Relaxed structures: Fd-3m Si(110) on Fd-3m Ge(110)

1 cell of Si(110) on 1 of Ge(110), with [1-10] along [1-10]; the film is strained by +4.2% and +4.2% in the plane and −1.9% along its normal. The learned potential PET-MAD placed the film on the substrate, for up to three pairs of terminations. DFT then relaxed up to 6 Å on each side of the interface, with the rest of the substrate held and the rest of the film rigid, and the same atoms of each slab alone.

The interface (Ge22H4Si24), relaxed in r2SCAN+rVV10:
50
Lattice="4.0008 0 0 0 5.658 0 0 0 60.48" pbc="T T F"
H 0.011 1.942 7.707
H 2.002 5.136 7.703
Ge 0.004 2.852 8.949
Ge 2.004 4.229 8.948
Ge 2.004 0.001 10.92
Ge 0.004 1.418 10.919
Ge 0.002 2.829 12.922
Ge 2.003 4.246 12.922
Ge 2 0 14.923
Ge 0 1.415 14.923
Ge 0 2.829 16.923
Ge 2 4.244 16.923
Ge 2 0 18.924
Ge 0 1.415 18.924
Ge 0 2.829 20.924
Ge 2 4.244 20.924
Ge 2 0 22.924
Ge 0 1.415 22.924
Ge 3.998 2.828 24.923
Ge 1.998 4.243 24.922
Ge 3.996 1.417 26.924
Ge 1.996 5.652 26.923
Ge 3.994 2.814 28.939
Ge 1.994 4.254 28.938
Si 1.993 0.027 30.88
Si 3.993 1.381 30.879
Si 3.993 2.845 32.748
Si 1.992 4.218 32.749
Si 1.991 0.01 34.638
Si 3.99 1.394 34.637
Si 3.988 2.841 36.531
Si 1.989 4.22 36.531
Si 1.987 0.012 38.415
Si 3.99 1.391 38.415
Si 3.988 2.841 40.299
Si 1.989 4.22 40.3
Si 1.987 0.012 42.183
Si 3.99 1.391 42.184
Si 3.988 2.841 44.067
Si 1.989 4.22 44.068
Si 1.987 0.012 45.952
Si 3.99 1.391 45.952
Si 3.992 2.845 47.831
Si 1.993 4.222 47.833
Si 1.997 0.029 49.706
Si 3.998 1.385 49.708
Si 0 2.882 51.532
Si 2.002 4.193 51.532
H 0.002 2.105 52.812
H 2.002 4.968 52.812

The strained slab of Fd-3m Si(110) alone (H2Si24), relaxed in r2SCAN+rVV10:
26
Lattice="4.0008 0 0 0 5.658 0 0 0 35.84" pbc="T T F"
Si 1.978 0.005 6.927
Si 3.978 1.076 7.54
Si 3.978 2.956 8.844
Si 1.978 4.255 8.819
Si 1.978 0.008 10.71
Si 3.978 1.379 10.69
Si 3.978 2.835 12.593
Si 1.979 4.215 12.594
Si 1.977 0.006 14.478
Si 3.98 1.385 14.478
Si 3.978 2.835 16.362
Si 1.979 4.215 16.362
Si 1.977 0.006 18.246
Si 3.98 1.385 18.247
Si 3.978 2.835 20.13
Si 1.979 4.215 20.131
Si 1.977 0.006 22.015
Si 3.98 1.385 22.015
Si 3.982 2.839 23.893
Si 1.983 4.216 23.896
Si 1.987 0.023 25.769
Si 3.988 1.38 25.771
Si 3.991 2.876 27.595
Si 1.992 4.188 27.595
H 3.994 2.1 28.874
H 1.992 4.962 28.875
